Relaxed point defects in MoWSe4 (Cmc21)

Each is one defect in a periodic cell, named by the atoms that it adds and removes. Nearby atoms may have rearranged, and its site needn't be the most stable one. Unless it was free, the lattice is the bulk crystal's, which may come from another functional.

Se in place of one W atom (Mo8Se33W7, charge -1, atomic moments summing to 0.8 μB), loosely relaxed in r2SCAN+rVV10:
48
Lattice="-7.1715 -3.301 5.7175 7.1715 3.301 5.7175 -7.1715 9.903 0" pbc="T T T"
Se -1.645 0.86 1.922
Se 1.639 0.859 1.922
Se -5.49 4.164 1.907
Se -5.515 7.444 1.884
Se -1.648 4.121 2.006
W -7.171 5.799 2.85
W -0.003 2.494 2.946
Mo -7.175 9.095 2.868
Mo -0.003 5.768 2.953
Se -5.448 -1.004 4.724
Se -8.907 2.652 4.737
Se -5.437 2.657 4.734
Se -8.859 5.837 4.737
Se -5.482 5.838 4.735
Se -1.699 12.307 4.745
Se -1.676 2.473 4.824
Se 1.671 2.473 4.822
Se -1.677 5.767 4.829
Se 1.672 5.766 4.828
Se -8.843 9.094 4.764
Se -5.505 9.094 4.762
Se -1.669 9.051 4.755
Se -7.167 0.84 5.047
Mo -7.175 -2.618 5.705
Mo -7.172 4.256 5.716
W -7.173 7.448 5.688
W -0.003 10.7 5.687
Mo -0.002 0.811 5.757
W -0.002 4.119 5.754
Mo -0.002 7.429 5.757
Se -1.686 0.779 7.624
Se 1.679 0.777 7.624
Se -8.823 4.095 7.64
Se -5.523 4.093 7.642
Se -8.832 7.401 7.603
Se -5.516 7.401 7.604
Se -1.681 7.466 7.626
Se -1.661 10.744 7.603
Se -5.532 0.818 7.722
Se -1.658 4.119 7.671
Se 1.656 4.119 7.669
W -0.001 2.388 8.548
W -7.173 5.75 8.575
Mo -0.002 5.854 8.566
Mo -7.175 9.047 8.58
Se -1.724 2.297 10.44
Se -5.507 5.751 10.473
Se -5.482 9.005 10.463

Se in place of one Mo atom (Mo7Se33W8, charge +2), relaxed in r2SCAN+rVV10:
48
Lattice="-7.1715 -3.301 5.7175 7.1715 3.301 5.7175 -7.1715 9.903 0" pbc="T T T"
Se -5.505 4.149 1.9
Se -1.626 4.061 1.898
Se -5.54 7.48 1.897
Se -1.643 0.812 2.063
Se 1.655 0.833 2.071
W -7.175 5.793 2.851
Mo 0.004 5.751 2.862
W 0.023 2.449 3.002
Mo -7.189 9.095 3.007
Se -5.478 -0.635 4.724
Se -8.867 2.558 4.742
Se -5.475 2.556 4.738
Se -8.839 5.792 4.75
Se -5.505 5.793 4.747
Se -1.698 8.991 4.728
Se -1.717 12.169 4.729
Se -1.691 2.477 4.83
Se -1.671 5.757 4.756
Se 1.668 5.757 4.762
Se -5.481 9.074 4.842
Se 1.695 2.484 4.855
Se -8.868 9.068 4.858
W -7.172 0.976 5.669
Mo -7.171 4.148 5.711
W -0.003 4.136 5.73
W -7.171 7.42 5.727
Mo -0.003 7.402 5.71
W -0.001 10.575 5.67
Mo -0.001 0.823 5.757
Se -5.527 0.772 7.609
Se -8.839 4.099 7.616
Se -5.503 4.102 7.615
Se -1.679 4.164 7.608
Se 1.673 4.161 7.612
Se -8.846 7.384 7.61
Se -5.502 7.386 7.612
Se -1.671 7.449 7.616
Se -1.648 10.772 7.61
Se -1.681 0.825 7.656
Se 1.673 0.826 7.662
W -0.007 2.526 8.529
Mo -7.175 9.024 8.545
W -7.174 5.74 8.567
Mo -0.002 5.807 8.578
Se -1.713 2.669 10.448
Se -5.481 5.689 10.45
Se -5.469 8.883 10.465
Se -0.021 0.812 10.768

Se in place of one Mo atom (Mo7Se33W8, charge +4), relaxed in r2SCAN+rVV10:
48
Lattice="-7.1715 -3.301 5.7175 7.1715 3.301 5.7175 -7.1715 9.903 0" pbc="T T T"
Se -5.507 4.138 1.895
Se -1.665 4.1 1.888
Se -5.511 7.443 1.888
Se -1.623 0.827 2.045
Se 1.632 0.832 2.056
W -7.175 5.787 2.838
Mo -0.003 5.758 2.848
W -0.001 2.53 3
Mo -7.177 9.021 2.995
Se -5.542 -0.699 4.686
Se -8.878 2.548 4.742
Se -5.472 2.543 4.742
Se -8.842 5.787 4.738
Se -5.509 5.788 4.739
Se -1.67 5.761 4.748
Se 1.667 5.759 4.747
Se -1.704 9.003 4.735
Se -1.633 12.247 4.702
Se -1.71 2.484 4.824
Se 1.705 2.484 4.827
Se -8.879 9.068 4.832
Se -5.472 9.069 4.829
Se -7.144 -2.482 5.69
Mo -0.004 0.824 5.731
W -7.18 0.982 5.676
Mo -7.175 4.145 5.701
W -0.003 4.124 5.721
W -7.176 7.427 5.716
Mo -0.003 7.401 5.7
W 0 10.57 5.68
Se -5.516 0.802 7.601
Se -8.842 4.109 7.612
Se -5.507 4.109 7.611
Se -1.709 4.194 7.584
Se 1.702 4.194 7.585
Se -8.872 7.349 7.585
Se -5.478 7.352 7.585
Se -1.67 7.439 7.611
Se -1.668 10.742 7.602
Se -1.654 0.823 7.666
Se 1.645 0.824 7.666
W -0.005 2.587 8.459
Mo -7.176 8.964 8.482
W -7.175 5.755 8.569
Mo -0.003 5.786 8.578
Se -1.628 2.591 10.414
Se -5.528 8.942 10.421
Se -5.474 5.698 10.452

Se in place of one Mo atom (Mo7Se33W8, charge -2, atomic moments summing to 1.6 μB), relaxed in r2SCAN+rVV10:
48
Lattice="-7.1715 -3.301 5.7175 7.1715 3.301 5.7175 -7.1715 9.903 0" pbc="T T T"
Se -5.511 4.147 1.895
Se -1.639 4.085 1.92
Se -5.528 7.453 1.911
Se -1.641 0.824 2.003
Se 1.637 0.822 2.003
W -7.173 5.797 2.856
Mo -0.003 5.751 2.874
W -0.003 2.446 2.953
Mo -7.173 9.077 2.957
Se -5.433 -0.598 4.741
Se -8.87 2.554 4.746
Se -5.471 2.553 4.745
Se -1.693 9.003 4.735
Se -1.737 12.172 4.745
Se -1.674 2.467 4.834
Se 1.669 2.467 4.835
Se -8.839 5.797 4.753
Se -5.506 5.797 4.753
Se -1.674 5.752 4.767
Se 1.668 5.75 4.767
Se -8.848 9.079 4.838
Se -5.499 9.08 4.837
W -7.172 0.988 5.707
Mo -7.173 4.149 5.695
W -7.172 7.416 5.75
Mo -0.002 7.397 5.698
W -0.004 10.584 5.706
Mo -0.002 0.821 5.778
W -0.004 4.133 5.751
Se -5.535 0.782 7.64
Se -8.836 4.097 7.611
Se -5.513 4.095 7.614
Se -1.693 4.178 7.614
Se 1.692 4.175 7.61
Se -8.876 7.358 7.604
Se -5.473 7.355 7.607
Se -1.66 7.45 7.614
Se -1.648 10.755 7.631
Se -1.649 0.823 7.7
Se 1.645 0.821 7.7
W -0.002 2.606 8.574
W -7.176 5.741 8.564
Mo 0 5.803 8.579
Mo -7.173 8.915 8.557
Se -1.743 2.703 10.46
Se -5.488 5.701 10.455
Se -5.439 8.873 10.464
Se -0.002 0.834 10.603

Se in place of one Mo atom (Mo7Se33W8, charge -4), relaxed in r2SCAN+rVV10:
48
Lattice="-7.1715 -3.301 5.7175 7.1715 3.301 5.7175 -7.1715 9.903 0" pbc="T T T"
Se -1.627 4.073 1.918
Se -5.508 4.151 1.896
Se -5.539 7.463 1.907
Se -1.644 0.823 2.008
Se 1.652 0.819 2.015
Mo -0.004 5.742 2.869
W -7.17 5.806 2.854
W -0.002 2.451 2.976
Mo -7.168 9.076 2.989
Se -5.411 -0.564 4.746
Se -8.889 2.567 4.74
Se -5.45 2.565 4.738
Se -1.711 8.987 4.728
Se -1.689 2.455 4.84
Se 1.684 2.459 4.845
Se -1.673 5.75 4.767
Se 1.663 5.745 4.767
Se -8.833 5.804 4.756
Se -5.508 5.8 4.757
Se -8.863 9.088 4.847
Se -5.481 9.091 4.849
Se -1.773 12.127 4.752
W -7.169 1.023 5.695
Mo -7.172 4.138 5.685
Mo -0.002 7.405 5.691
W -0.006 10.55 5.69
Mo -0.002 0.821 5.778
W -0.007 4.115 5.753
W -7.168 7.435 5.754
Se -5.544 0.772 7.639
Se -8.84 4.093 7.61
Se -5.512 4.091 7.615
Se -1.707 4.188 7.611
Se 1.702 4.181 7.605
Se -8.883 7.355 7.601
Se -5.466 7.353 7.61
Se -1.659 7.456 7.618
Se -1.636 10.767 7.631
Se -1.642 0.826 7.713
Se 1.633 0.824 7.716
W -0.005 2.647 8.588
W -7.177 5.744 8.569
Mo 0.002 5.801 8.586
Mo -7.175 8.882 8.582
Se -5.471 5.686 10.448
Se -0.009 0.826 10.473
Se -1.77 2.747 10.462
Se -5.41 8.828 10.47

Se in place of one Mo atom (Mo7Se33W8, charge +3, atomic moments summing to 0.7 μB), relaxed in r2SCAN+rVV10:
48
Lattice="-7.1715 -3.301 5.7175 7.1715 3.301 5.7175 -7.1715 9.903 0" pbc="T T T"
Se -5.501 4.142 1.904
Se -1.646 4.087 1.905
Se -5.522 7.454 1.903
Se -1.515 0.825 2.032
Se 1.541 0.826 2.049
W -7.173 5.783 2.852
Mo 0 5.761 2.866
W 0.005 2.517 3.047
Mo -7.168 9.035 3.046
Se -5.482 -0.626 4.733
Se -8.87 2.559 4.742
Se -5.477 2.556 4.744
Se -1.698 8.989 4.734
Se -1.716 12.156 4.733
Se -1.715 2.481 4.846
Se -8.842 5.785 4.751
Se -5.508 5.787 4.754
Se -1.67 5.762 4.764
Se 1.671 5.765 4.763
Se 1.72 2.48 4.852
Se -8.888 9.073 4.853
Se -5.456 9.068 4.858
Mo 0 0.823 5.736
W -7.178 0.981 5.677
Mo -7.174 4.147 5.716
W 0.004 4.129 5.715
W -7.177 7.426 5.715
Mo -0.001 7.402 5.716
W 0 10.567 5.681
Se -5.527 0.792 7.617
Se -1.679 0.828 7.647
Se -8.846 4.104 7.62
Se -5.504 4.107 7.62
Se -1.675 4.166 7.601
Se 1.679 4.162 7.608
Se -8.853 7.382 7.604
Se -5.505 7.383 7.606
Se -1.671 7.442 7.62
Se -1.649 10.756 7.619
Se 1.671 0.825 7.654
W -0.005 2.532 8.524
Mo -7.177 9.019 8.537
W -7.178 5.741 8.567
Mo 0.001 5.803 8.58
Se -1.715 2.679 10.445
Se -5.481 5.688 10.45
Se -5.47 8.872 10.461
Se -0.022 0.811 10.692

Se in place of one Mo atom (Mo7Se33W8, charge +1, atomic moments summing to 2.4 μB), relaxed in r2SCAN+rVV10:
48
Lattice="-7.1715 -3.301 5.7175 7.1715 3.301 5.7175 -7.1715 9.903 0" pbc="T T T"
Se -5.506 4.137 1.905
Se -1.65 4.113 1.916
Se -5.523 7.431 1.91
Se -1.551 0.827 2.005
Se 1.555 0.825 2.008
W -7.173 5.779 2.863
Mo -0.001 5.771 2.872
W 0.001 2.52 2.999
Mo -7.172 9.032 3.009
Se -5.455 -0.641 4.732
Se -8.863 2.539 4.749
Se -5.477 2.539 4.75
Se -1.693 9.004 4.74
Se -1.736 12.176 4.739
Se -1.705 2.471 4.825
Se 1.706 2.469 4.827
Se -8.842 5.785 4.759
Se -5.507 5.788 4.761
Se -1.669 5.759 4.769
Se 1.669 5.762 4.769
Se -8.88 9.081 4.834
Se -5.468 9.077 4.836
Mo -0.001 0.823 5.741
W -7.172 0.966 5.706
Mo -7.173 4.144 5.712
W 0.002 4.119 5.72
W -7.177 7.429 5.721
Mo -0.002 7.401 5.714
W -0.005 10.585 5.706
Se -5.521 0.814 7.633
Se -8.841 4.113 7.619
Se -5.508 4.116 7.621
Se -1.672 4.159 7.604
Se 1.679 4.157 7.606
Se -8.853 7.39 7.606
Se -5.506 7.39 7.607
Se -1.667 7.435 7.624
Se -1.654 10.733 7.63
Se -1.67 0.829 7.655
Se 1.664 0.825 7.658
W -0.001 2.54 8.535
W -7.178 5.753 8.569
Mo 0.002 5.794 8.582
Mo -7.177 9.014 8.55
Se -1.727 2.663 10.448
Se -5.49 5.706 10.457
Se -5.445 8.88 10.459
Se -0.01 0.812 10.699

Se in place of one Mo atom (Mo7Se33W8, charge -1, atomic moments summing to 0.8 μB), loosely relaxed in r2SCAN+rVV10:
48
Lattice="-7.1715 -3.301 5.7175 7.1715 3.301 5.7175 -7.1715 9.903 0" pbc="T T T"
Se -5.513 4.142 1.899
Se -1.645 4.096 1.916
Se -5.522 7.441 1.917
Se -1.644 0.825 1.998
Se 1.643 0.824 1.999
W -0.001 2.46 2.935
W -7.174 5.793 2.862
Mo -0.001 5.757 2.872
Mo -7.173 9.07 2.941
Se -5.458 -0.646 4.727
Se -8.865 2.54 4.75
Se -5.475 2.54 4.748
Se -1.694 9.011 4.74
Se -1.729 12.188 4.739
Se -1.674 2.471 4.813
Se 1.671 2.471 4.815
Se -8.84 5.795 4.759
Se -5.506 5.796 4.759
Se -1.671 5.753 4.766
Se 1.667 5.754 4.767
Se -8.847 9.08 4.819
Se -5.5 9.079 4.82
W -7.171 0.967 5.709
Mo -7.172 4.147 5.7
W -0.002 4.13 5.744
W -7.174 7.422 5.742
Mo -0.003 7.4 5.701
W -0.004 10.587 5.722
Mo -0.002 0.825 5.764
Se -5.528 0.794 7.635
Se -8.834 4.107 7.615
Se -5.513 4.108 7.616
Se -1.681 4.165 7.614
Se 1.68 4.163 7.613
Se -8.854 7.386 7.613
Se -5.497 7.385 7.615
Se -1.661 7.443 7.618
Se -1.655 10.744 7.636
Se -1.665 0.827 7.675
Se 1.66 0.825 7.676
W -0.002 2.553 8.543
W -7.176 5.753 8.569
Mo 0 5.796 8.583
Mo -7.174 8.998 8.561
Se -1.719 2.654 10.446
Se -5.489 5.71 10.459
Se -5.45 8.891 10.459
Se -0.005 0.809 10.764

Se in place of one Mo atom (Mo7Se33W8, charge -3, atomic moments summing to 0.9 μB), relaxed in r2SCAN+rVV10:
48
Lattice="-7.1715 -3.301 5.7175 7.1715 3.301 5.7175 -7.1715 9.903 0" pbc="T T T"
Se -5.51 4.146 1.894
Se -1.637 4.085 1.925
Se -5.531 7.453 1.91
Se -1.664 0.825 2.013
Se 1.659 0.823 2.013
Mo -0.003 5.749 2.871
W -7.172 5.799 2.851
W -0.004 2.461 2.958
Mo -7.172 9.065 2.96
Se -8.88 2.554 4.741
Se -5.457 2.554 4.74
Se -1.704 9.003 4.729
Se -5.432 -0.598 4.75
Se -1.684 2.456 4.827
Se 1.679 2.457 4.828
Se 1.664 5.75 4.767
Se -8.835 5.799 4.752
Se -5.508 5.797 4.751
Se -1.673 5.753 4.767
Se -8.857 9.089 4.828
Se -5.489 9.09 4.827
Se -1.74 12.18 4.75
W -7.168 1.009 5.713
Mo -7.172 4.137 5.686
W -0.005 4.118 5.743
W -7.171 7.43 5.74
Mo -0.004 7.408 5.693
W -0.007 10.571 5.706
Mo -0.002 0.821 5.773
Se -5.536 0.782 7.647
Se -8.839 4.095 7.608
Se -5.511 4.094 7.612
Se -1.688 4.174 7.612
Se 1.687 4.171 7.606
Se -8.873 7.357 7.596
Se -5.476 7.354 7.602
Se -1.662 7.449 7.615
Se -1.648 10.755 7.633
Se -1.646 0.822 7.708
Se 1.642 0.82 7.707
W -0.001 2.605 8.582
W -7.177 5.738 8.564
Mo 0.002 5.802 8.583
Mo -7.174 8.911 8.557
Se -5.482 5.701 10.448
Se -1.74 2.704 10.468
Se -5.438 8.878 10.469
Se -0.001 0.839 10.634

W in place of one Se atom (Mo8Se31W9, charge -2), relaxed in r2SCAN+rVV10:
48
Lattice="-7.1715 -3.301 5.7175 7.1715 3.301 5.7175 -7.1715 9.903 0" pbc="T T T"
Se -1.802 0.676 1.801
Se -5.431 4.125 1.883
Se -5.489 7.406 1.852
Se -5.5 10.656 1.875
Se -1.61 4.116 1.985
W 1.302 4.121 2.617
W -7.132 5.756 2.808
Mo -0.087 6.064 2.809
Mo -7.188 9.021 2.789
W -0.114 2.192 2.858
Se 1.799 2.484 4.691
Se 1.791 5.738 4.671
Se -8.811 5.785 4.699
Se -5.484 5.806 4.724
Se -1.641 9.047 4.733
Se -8.821 9.106 4.743
Se -5.524 9.088 4.718
Se -1.651 12.362 4.721
Se -5.452 -0.843 4.837
Se -8.731 2.429 4.813
Se -1.654 2.508 4.827
Se -1.619 5.744 4.801
Se -5.441 2.473 4.875
Mo -7.168 -2.522 5.721
Mo 0.016 0.859 5.736
W 0.128 4.105 5.713
Mo -7.151 4.182 5.725
Mo 0.046 7.406 5.697
W -7.168 7.451 5.673
W 0.011 10.702 5.676
W -7.039 0.809 5.857
Se -8.964 4.291 7.511
Se 1.728 0.827 7.612
Se -1.663 0.864 7.642
Se -1.546 4.137 7.626
Se -5.475 4.227 7.583
Se -1.605 7.384 7.616
Se -8.834 7.492 7.569
Se -5.495 7.466 7.567
Se -1.657 10.656 7.571
Se 1.746 4.123 7.661
W -7.18 5.842 8.509
Mo -7.153 9.104 8.54
W 0.073 2.461 8.572
Mo 0.093 5.786 8.601
Se -5.498 5.784 10.417
Se -1.578 2.519 10.505
Se -5.497 9.06 10.454

W in place of one Se atom (Mo8Se31W9, charge -4), relaxed in r2SCAN+rVV10:
48
Lattice="-7.1715 -3.301 5.7175 7.1715 3.301 5.7175 -7.1715 9.903 0" pbc="T T T"
Se -1.836 0.666 1.792
Se -5.515 7.389 1.834
Se -5.434 4.122 1.889
Se -5.495 10.648 1.871
Se -1.616 4.125 2.007
W 1.239 4.134 2.611
W -0.124 2.168 2.832
W -7.158 5.739 2.802
Mo -0.139 6.097 2.841
Mo -7.214 9.011 2.753
Se 1.745 2.512 4.693
Se 1.753 5.723 4.705
Se -8.836 5.788 4.695
Se -5.509 5.804 4.723
Se -1.651 9.031 4.72
Se -8.83 9.122 4.734
Se -5.549 9.091 4.704
Se -1.681 12.365 4.704
Se -5.48 -0.843 4.83
Se -8.745 2.427 4.81
Se -1.66 2.51 4.82
Se -1.665 5.74 4.832
Se -5.467 2.477 4.856
Mo -7.183 -2.549 5.74
Mo -7.177 4.191 5.739
W -7.189 7.448 5.675
Mo 0.016 7.366 5.742
W -0.017 10.708 5.663
Mo 0.008 0.879 5.752
W 0.082 4.122 5.8
W -7.03 0.821 5.891
Se -9.011 4.293 7.502
Se 1.73 0.822 7.607
Se -1.698 0.856 7.63
Se -5.49 4.2 7.587
Se -1.66 7.39 7.627
Se -8.863 7.508 7.56
Se -5.51 7.468 7.557
Se -1.682 10.642 7.555
Se -1.619 4.128 7.663
Se 1.763 4.115 7.698
W 0.049 2.454 8.536
W -7.211 5.836 8.459
Mo -7.17 9.118 8.525
Mo 0.064 5.783 8.558
Se -5.549 5.76 10.408
Se -5.508 9.049 10.443
Se -1.573 2.516 10.511

W in place of one Se atom (Mo8Se31W9, charge +1, atomic moments summing to 0.9 μB), relaxed in r2SCAN+rVV10:
48
Lattice="-7.1715 -3.301 5.7175 7.1715 3.301 5.7175 -7.1715 9.903 0" pbc="T T T"
Se -1.663 0.822 1.899
Se 1.695 0.901 1.898
Se -5.465 4.111 1.916
Se -1.794 4.129 1.904
Se -5.463 7.446 1.894
W -0.023 2.54 2.822
Mo -0.022 5.702 2.822
W -7.12 5.785 2.848
Mo -7.135 9.104 2.86
Se 1.68 2.497 4.718
Se 1.696 5.715 4.719
Se -8.804 5.812 4.735
Se -5.511 -0.814 4.832
Se -8.834 2.521 4.759
Se -1.662 2.495 4.785
Se -5.464 5.797 4.753
Se -1.647 5.763 4.801
Se -8.802 9.084 4.757
Se -5.475 9.101 4.769
Se -1.611 9.054 4.756
Se -1.639 12.342 4.768
Se -5.493 2.461 4.855
Mo -7.166 -2.494 5.722
Mo 0.012 0.837 5.717
W 0.021 4.119 5.726
Mo -7.152 4.158 5.704
W -7.132 7.44 5.703
Mo 0.048 7.403 5.715
W 0.048 10.715 5.704
W -7.226 0.828 5.789
W -5.447 0.849 7.557
Se -1.664 0.828 7.631
Se 1.673 0.839 7.633
Se -8.819 4.138 7.607
Se -5.479 4.063 7.6
Se -1.632 4.136 7.648
Se 1.686 4.113 7.634
Se -8.792 7.409 7.615
Se -5.477 7.421 7.617
Se -1.605 7.427 7.626
Se -1.612 10.73 7.611
W 0.009 2.478 8.596
W -7.131 5.752 8.564
Mo 0.038 5.773 8.609
Mo -7.151 9.074 8.582
Se -1.674 2.44 10.476
Se -5.461 5.755 10.467
Se -5.478 9.073 10.48

W in place of one Se atom (Mo8Se31W9, charge -1, atomic moments summing to 2.5 μB), relaxed in r2SCAN+rVV10:
48
Lattice="-7.1715 -3.301 5.7175 7.1715 3.301 5.7175 -7.1715 9.903 0" pbc="T T T"
Se -1.774 0.7 1.806
Se 1.675 0.788 1.882
Se -5.434 4.122 1.893
Se -5.48 7.412 1.861
Se -1.61 4.125 1.965
W -7.128 5.762 2.816
Mo -7.18 9.036 2.793
W -0.114 2.238 2.882
Mo -0.115 6.021 2.893
Se 1.746 2.5 4.671
Se 1.753 5.742 4.678
Se -8.797 5.786 4.713
Se -5.486 5.794 4.737
Se -1.627 9.049 4.738
Se -8.805 9.106 4.747
Se -5.512 9.09 4.723
Se -1.636 12.365 4.727
Se -5.448 -0.827 4.821
Se -8.749 2.433 4.793
Se -5.439 2.467 4.843
Se -1.681 2.494 4.82
Se -1.683 5.766 4.83
Mo -7.157 -2.499 5.714
Mo 0.029 0.868 5.728
Mo -7.148 4.149 5.717
W 0.074 4.128 5.702
W -7.154 7.447 5.688
Mo 0.04 7.385 5.723
W 0.02 10.711 5.687
W -7.057 0.821 5.821
Se -8.939 4.257 7.521
Se 1.722 0.829 7.612
Se -1.639 0.854 7.633
Se -1.57 4.131 7.631
Se 1.735 4.12 7.62
Se -5.49 4.171 7.6
Se -5.481 7.448 7.579
Se -1.612 7.398 7.633
Se -8.829 7.481 7.577
Se -1.652 10.668 7.578
W -5.738 0.825 8.222
W -7.178 5.817 8.5
Mo -7.141 9.093 8.545
W 0.069 2.47 8.57
Mo 0.081 5.78 8.586
Se -5.509 5.769 10.428
Se -1.581 2.519 10.496
Se -5.49 9.064 10.461

Mo in place of one Se atom (Mo9Se31W8, charge -4), relaxed in r2SCAN+rVV10:
48
Lattice="-7.1715 -3.301 5.7175 7.1715 3.301 5.7175 -7.1715 9.903 0" pbc="T T T"
Se -1.808 4.294 1.788
Se -5.485 4.103 1.853
Se -5.465 7.352 1.86
Se -1.574 0.838 2.006
Mo 1.275 0.805 2.646
W -0.087 2.789 2.809
W -7.188 5.723 2.759
Mo -0.011 5.847 2.767
Mo -7.272 8.767 2.816
Se 1.768 2.446 4.692
Se -8.811 2.485 4.707
Se -5.486 2.499 4.741
Se -1.63 5.73 4.744
Se -8.805 5.826 4.73
Se -5.526 5.796 4.699
Se 1.661 5.769 4.709
Se -5.403 9.106 4.714
Se -1.642 9.078 4.698
Se -5.451 -0.813 4.847
Se -1.626 2.452 4.804
Se -8.806 9.123 4.811
Se -1.574 12.419 4.8
W -7.157 0.882 5.741
W 0.05 4.074 5.723
Mo -7.164 4.151 5.689
Mo 0.01 7.41 5.682
W -7.144 7.484 5.723
W 0.011 10.684 5.738
Mo 0.111 0.835 5.821
Mo -7.041 -2.476 5.865
Se -1.815 10.564 7.503
Se -5.458 0.914 7.581
Se -1.625 4.097 7.613
Se 1.755 4.128 7.601
Se -8.842 4.207 7.576
Se -5.48 4.172 7.571
Se -5.434 7.435 7.589
Se -1.658 7.354 7.572
Se -8.833 7.466 7.613
Se -1.596 0.838 7.673
Se 1.793 0.829 7.72
W -7.147 5.819 8.512
Mo 0.039 5.75 8.529
W 0.087 2.489 8.557
Mo -7.099 9.07 8.557
Se -5.497 5.769 10.435
Se -1.566 2.444 10.505
Se -5.451 9.073 10.568

Mo in place of one Se atom (Mo9Se31W8, charge +1, atomic moments summing to 0.9 μB), relaxed in r2SCAN+rVV10:
48
Lattice="-7.1715 -3.301 5.7175 7.1715 3.301 5.7175 -7.1715 9.903 0" pbc="T T T"
Se -1.657 0.832 1.9
Se 1.688 0.938 1.88
Se -5.463 4.104 1.913
Se -1.823 4.133 1.898
Se -5.46 7.45 1.894
W -0.035 2.58 2.795
Mo -0.048 5.691 2.814
W -7.112 5.78 2.847
Mo -7.127 9.114 2.86
Se 1.671 2.516 4.693
Se 1.688 5.709 4.698
Se -8.792 5.802 4.736
Se -5.528 -0.807 4.825
Se -8.833 2.509 4.758
Se -1.66 2.492 4.77
Se -5.464 5.779 4.759
Se -1.657 5.771 4.797
Se -8.796 9.08 4.753
Se -5.467 9.102 4.766
Se -1.607 9.057 4.757
Se -1.642 12.339 4.763
Se -5.492 2.435 4.874
Mo -7.175 -2.488 5.713
Mo 0.015 0.836 5.706
Mo -7.154 4.134 5.716
W 0.011 4.123 5.714
W -7.124 7.435 5.701
Mo 0.049 7.404 5.71
W 0.051 10.719 5.702
W -7.248 0.82 5.81
Se -1.665 0.825 7.618
Se 1.672 0.842 7.626
Mo -5.362 0.881 7.551
Se -5.475 4.034 7.607
Se -8.826 4.134 7.61
Se -1.637 4.141 7.639
Se 1.682 4.111 7.62
Se -8.786 7.401 7.611
Se -5.474 7.414 7.618
Se -1.601 7.427 7.626
Se -1.603 10.734 7.615
W 0.003 2.481 8.58
W -7.127 5.742 8.567
Mo 0.04 5.765 8.607
Mo -7.151 9.073 8.577
Se -1.679 2.444 10.466
Se -5.459 5.756 10.469
Se -5.482 9.08 10.476

Mo in place of one Se atom (Mo9Se31W8, charge -1, atomic moments summing to 2.6 μB), loosely relaxed in r2SCAN+rVV10:
48
Lattice="-7.1715 -3.301 5.7175 7.1715 3.301 5.7175 -7.1715 9.903 0" pbc="T T T"
Se -1.688 0.818 1.901
Se 1.648 0.925 1.898
Se -5.485 4.107 1.911
Se -1.745 4.135 1.903
Se -5.492 7.446 1.893
W -0.057 2.525 2.836
W -7.144 5.777 2.845
Mo -0.059 5.745 2.854
Mo -7.167 9.093 2.859
Se 1.639 2.507 4.702
Se 1.663 5.712 4.694
Se -8.818 5.784 4.74
Se -5.531 -0.804 4.816
Se -8.845 2.49 4.77
Se -1.699 2.488 4.777
Se -5.495 5.777 4.759
Se -1.69 5.777 4.794
Se -8.834 9.074 4.756
Se -5.508 9.101 4.767
Se -1.642 9.06 4.758
Se -1.67 12.354 4.768
Se -5.507 2.431 4.857
Mo -7.191 -2.485 5.717
Mo -0.025 0.831 5.724
Mo -7.17 4.13 5.722
W -0.015 4.125 5.713
W -7.16 7.431 5.702
Mo 0.016 7.408 5.72
W 0.015 10.722 5.705
W -7.216 0.818 5.768
Mo -5.256 0.818 7.63
Se -1.708 0.828 7.631
Se 1.64 0.84 7.628
Se -5.515 4.045 7.625
Se -8.855 4.141 7.612
Se -1.665 4.142 7.636
Se 1.655 4.112 7.621
Se -8.824 7.409 7.607
Se -5.508 7.42 7.616
Se -1.636 7.424 7.629
Se -1.641 10.722 7.612
W -0.023 2.48 8.581
W -7.164 5.758 8.566
Mo 0.014 5.771 8.6
Mo -7.185 9.075 8.577
Se -1.695 2.465 10.48
Se -5.494 5.761 10.468
Se -5.513 9.082 10.475

Mo in place of one Se atom (Mo9Se31W8, charge -3, atomic moments summing to 0.7 μB), loosely relaxed in r2SCAN+rVV10:
48
Lattice="-7.1715 -3.301 5.7175 7.1715 3.301 5.7175 -7.1715 9.903 0" pbc="T T T"
Se -1.809 4.301 1.796
Se -5.481 4.094 1.854
Se -5.457 7.331 1.852
Se -1.517 0.837 2.007
Mo 1.321 0.814 2.625
W -0.079 2.809 2.806
W -7.181 5.712 2.763
Mo -0.009 5.856 2.771
Mo -7.256 8.747 2.806
Se -8.806 2.491 4.713
Se -5.492 2.498 4.741
Se 1.735 2.462 4.689
Se -1.63 5.737 4.74
Se -8.804 5.821 4.724
Se -5.517 5.793 4.699
Se 1.663 5.772 4.707
Se -5.448 9.102 4.704
Se -1.637 9.068 4.7
Se -1.625 2.457 4.8
Se -8.798 9.12 4.804
Se -1.585 12.405 4.804
Se -5.451 -0.81 4.854
W -7.159 0.882 5.744
W 0.047 4.086 5.712
Mo -7.159 4.156 5.688
Mo 0.014 7.406 5.684
W -7.142 7.474 5.711
W 0.014 10.675 5.729
Mo -7.077 -2.472 5.813
Mo 0.094 0.839 5.838
Se -1.805 10.555 7.503
Se -5.45 0.929 7.582
Se -1.616 4.093 7.615
Se 1.736 4.118 7.607
Se -8.839 4.209 7.571
Se -5.478 4.175 7.569
Se -5.451 7.444 7.597
Se -1.659 7.353 7.573
Se -8.817 7.47 7.611
Se -1.601 0.839 7.686
Se 1.781 0.832 7.719
W -7.145 5.81 8.516
Mo 0.039 5.757 8.534
W 0.076 2.481 8.588
Mo -7.106 9.082 8.587
Se -5.495 5.762 10.434
Se -1.584 2.456 10.512
Se -5.452 9.07 10.574
